Relaxed surfaces of Ti3Ni4Ga2 (R-3m)

Miller indices refer to the conventional cell with roughly a = 4.2 Å, c = 25.2 Å. A slab's termination, or an adsorbate's site, needn't be the most stable one. Unless it was free, the lattice is the bulk crystal's, which may come from another functional.

A (0001) slab (4 Ga, 8 Ni and 6 Ti atoms), relaxed in r2SCAN:
18
Lattice="4.0748 0 0 -2.0374 3.5289 0 0 0 29.9806" pbc="T T F"
Ti 0 0 7.391
Ni 0 2.353 8.157
Ga 2.037 1.176 8.96
Ni 0 0 9.774
Ti 0 2.353 10.706
Ni 2.037 1.176 11.566
Ga 0 0 12.42
Ni 0 2.353 13.344
Ti 2.037 1.176 14.068
Ti 0 2.353 15.913
Ni 2.037 1.176 16.637
Ga 0 0 17.56
Ni 0 2.353 18.414
Ti 2.037 1.176 19.274
Ni 0 0 20.207
Ga 0 2.353 21.021
Ni 2.037 1.176 21.823
Ti 0 0 22.59

A (1 0 -1 10) slab (10 Ga, 20 Ni and 15 Ti atoms), relaxed in r2SCAN:
45
Lattice="4.0748 0 0 0 14.5501 0 0 0 23.1245" pbc="T T F"
Ti 2.037 6.065 7.367
Ga 2.037 8.797 7.429
Ti 2.037 11.65 7.354
Ga 2.037 14.474 7.381
Ti 2.037 2.74 7.474
Ni 0 1.29 7.621
Ni 0 7.391 7.585
Ni 0 10.215 7.558
Ni 0 13.097 7.576
Ni 2.037 4.457 9.175
Ga 0 2.956 9.422
Ni 2.037 12.986 9.43
Ni 2.037 1.439 9.504
Ti 0 5.771 9.457
Ti 0 8.778 9.47
Ni 2.037 10.218 9.525
Ga 0 11.607 9.564
Ti 0 14.481 9.563
Ni 0 7.245 11.437
Ni 0 1.455 11.477
Ga 2.037 5.752 11.488
Ti 2.037 11.632 11.53
Ti 2.037 2.853 11.562
Ni 0 4.251 11.647
Ti 2.037 8.624 11.594
Ga 2.037 14.504 11.636
Ni 0 13.011 11.687
Ni 2.037 4.267 13.621
Ti 0 5.775 13.562
Ga 0 8.649 13.561
Ni 2.037 10.038 13.6
Ga 0 2.75 13.702
Ni 2.037 7.27 13.695
Ti 0 11.478 13.655
Ti 0 14.485 13.668
Ni 2.037 1.249 13.95
Ni 0 4.416 15.504
Ni 0 7.159 15.548
Ni 0 12.865 15.539
Ni 0 10.041 15.566
Ti 2.037 2.965 15.65
Ga 2.037 5.782 15.743
Ga 2.037 11.459 15.696
Ti 2.037 8.606 15.77
Ti 2.037 14.191 15.757

A (10-17) slab (10 Ga, 20 Ni and 15 Ti atoms), relaxed in r2SCAN:
45
Lattice="4.0748 0 0 -2.0374 11.8802 0 0 0 27.0034" pbc="T T F"
Ti 0 3.796 7.483
Ni 2.037 5.082 7.886
Ga 0 6.512 7.959
Ni 2.037 7.928 8.31
Ti 0 9.399 8.338
Ga 2.037 0.408 8.847
Ni 2.037 10.84 8.755
Ni 0 1.892 9.066
Ti 2.037 3.23 9.473
Ti 2.037 6.208 9.967
Ni 0 7.615 10.234
Ga 2.037 9.021 10.469
Ni 0 10.42 10.567
Ti 0 0.005 10.895
Ni 2.037 1.423 11.273
Ga 0 2.888 11.437
Ni 2.037 4.336 11.685
Ti 0 5.671 12.063
Ti 0 8.656 12.444
Ni 2.037 9.981 12.79
Ga 0 11.439 12.967
Ni 0 1.037 13.153
Ti 2.037 2.446 13.502
Ni 0 3.855 13.85
Ga 2.037 5.333 14.037
Ni 0 6.791 14.214
Ti 2.037 8.116 14.56
Ti 2.037 11.101 14.94
Ni 2.037 0.555 15.318
Ga 0 2.003 15.567
Ni 2.037 3.469 15.73
Ti 0 4.886 16.108
Ni 2.037 6.352 16.436
Ga 0 7.751 16.534
Ni 2.037 9.157 16.769
Ti 0 10.564 17.036
Ti 2.037 1.662 17.53
Ni 0 3 17.937
Ga 2.037 4.484 18.156
Ni 0 5.932 18.248
Ti 2.037 7.373 18.665
Ni 0 8.844 18.694
Ga 2.037 10.26 19.045
Ni 0 11.69 19.117
Ti 0 1.095 19.52

A (11-20) slab (12 Ga, 24 Ni and 18 Ti atoms), relaxed in r2SCAN:
54
Lattice="7.0578 0 0 2.3526 8.5639 0 0 0 24.887" pbc="T T F"
Ti 0 0 7.256
Ga 4.779 1.646 7.321
Ga 4.631 6.918 7.321
Ti 2.372 3.401 7.377
Ti 7.039 5.163 7.377
Ni 2.414 0.862 7.477
Ni 7.116 2.602 7.485
Ni 2.294 5.962 7.485
Ni 6.997 7.702 7.477
Ni 3.501 2.67 9.327
Ni 5.909 5.894 9.327
Ti 3.529 0 9.403
Ni 5.955 0.739 9.355
Ga 1.192 1.772 9.417
Ti 5.876 3.326 9.368
Ti 3.534 5.238 9.368
Ga 8.218 6.792 9.417
Ni 3.455 7.825 9.355
Ti 0 0 11.443
Ni 2.347 0.834 11.437
Ga 4.713 1.734 11.387
Ti 2.364 3.37 11.416
Ti 7.047 5.193 11.416
Ga 4.698 6.83 11.387
Ni 7.063 7.73 11.437
Ni 7.059 2.645 11.456
Ni 2.352 5.918 11.456
Ti 3.529 0 13.444
Ni 3.53 2.645 13.431
Ni 5.881 5.918 13.431
Ni 5.876 0.834 13.45
Ga 1.184 1.734 13.5
Ti 5.892 3.37 13.471
Ti 3.518 5.193 13.471
Ga 8.226 6.83 13.5
Ni 3.534 7.73 13.45
Ti 0 0 15.484
Ni 2.426 0.739 15.532
Ga 4.721 1.772 15.47
Ti 2.347 3.326 15.519
Ti 7.063 5.238 15.519
Ga 4.689 6.792 15.47
Ni 6.984 7.825 15.532
Ni 7.03 2.67 15.56
Ni 2.38 5.894 15.56
Ni 5.942 0.862 17.41
Ni 3.587 2.602 17.402
Ni 5.823 5.962 17.402
Ni 3.468 7.702 17.41
Ti 5.9 3.401 17.51
Ti 3.51 5.163 17.51
Ti 3.529 0 17.631
Ga 1.25 1.646 17.566
Ga 8.16 6.918 17.566
